Relaxed crystal structures

ZrCo2CuB2 (Cmmm), relaxed in r2SCAN:
{"group": "Cmmm", "cell": {"a": 4.894, "b": 8.415, "c": 3.069}, "sites": [["Zr", "2a", 0, 0, 0], ["Cu", "2c", 0.5, 0, 0.5], ["Co", "4f", 0.25, 0.25, 0.5], ["B", "4i", 0, 0.321, 0]]}

Zr2Cu3Be14 (R-3m), relaxed in r2SCAN:
{"group": "R-3m", "cell": {"a": 7.688, "c": 11.272}, "sites": [["Zr", "6c", 0, 0, 0.34], ["Be", "6c", 0, 0, 0.097], ["Cu", "9d", 0.5, 0, 0.5], ["Be", "18f", 0.2884, 0, 0], ["Be", "18h", 0.4978, 0.5022, 0.1573]]}

Zr2Cu3Be14 (R3m), relaxed in r2SCAN:
{"group": "R3m", "cell": {"a": 7.674, "c": 11.163}, "sites": [["Zr", "3a", 0, 0, 0.339], ["Zr", "3a", 0, 0, 0.6652], ["Be", "3a", 0, 0, 0.1001], ["Be", "3a", 0, 0, 0.9087], ["Be", "9b", 0.5026, 0.4974, 0.5034], ["Be", "18c", 0.2848, -0.0008, 0.0024], ["Cu", "9b", 0.5003, 0.4997, 0.1576], ["Be", "9b", 0.4976, 0.5024, 0.8451]]}

Zr2Cu3Be14 (R32), relaxed in r2SCAN:
{"group": "R32", "cell": {"a": 7.675, "c": 11.233}, "sites": [["Zr", "6c", 0, 0, 0.3376], ["Be", "6c", 0, 0, 0.0975], ["Be", "9e", 0.5031, 0, 0.5], ["Cu", "9d", 0.2885, 0, 0], ["Be", "9d", 0.7058, 0, 0], ["Be", "18f", 0.4996, 0.4996, 0.1574]]}

Zr2Cu6Be11 (R-3m), relaxed in r2SCAN:
{"group": "R-3m", "cell": {"a": 7.938, "c": 10.98}, "sites": [["Zr", "6c", 0, 0, 0.3475], ["Be", "6c", 0, 0, 0.0975], ["Be", "9d", 0.5, 0, 0.5], ["Be", "18f", 0.2772, 0, 0], ["Cu", "18h", 0.5067, 0.4933, 0.1447]]}

Zr2Cu6Be11 (R3m), relaxed in r2SCAN:
{"group": "R3m", "cell": {"a": 7.867, "c": 11.393}, "sites": [["Zr", "3a", 0, 0, 0.34], ["Zr", "3a", 0, 0, 0.663], ["Be", "3a", 0, 0, 0.0971], ["Be", "3a", 0, 0, 0.9043], ["Cu", "9b", 0.5067, 0.4933, 0.5026], ["Be", "18c", 0.2866, 0.0002, 0.0006], ["Cu", "9b", 0.4935, 0.5065, 0.155], ["Be", "9b", 0.4991, 0.5009, 0.8455]]}
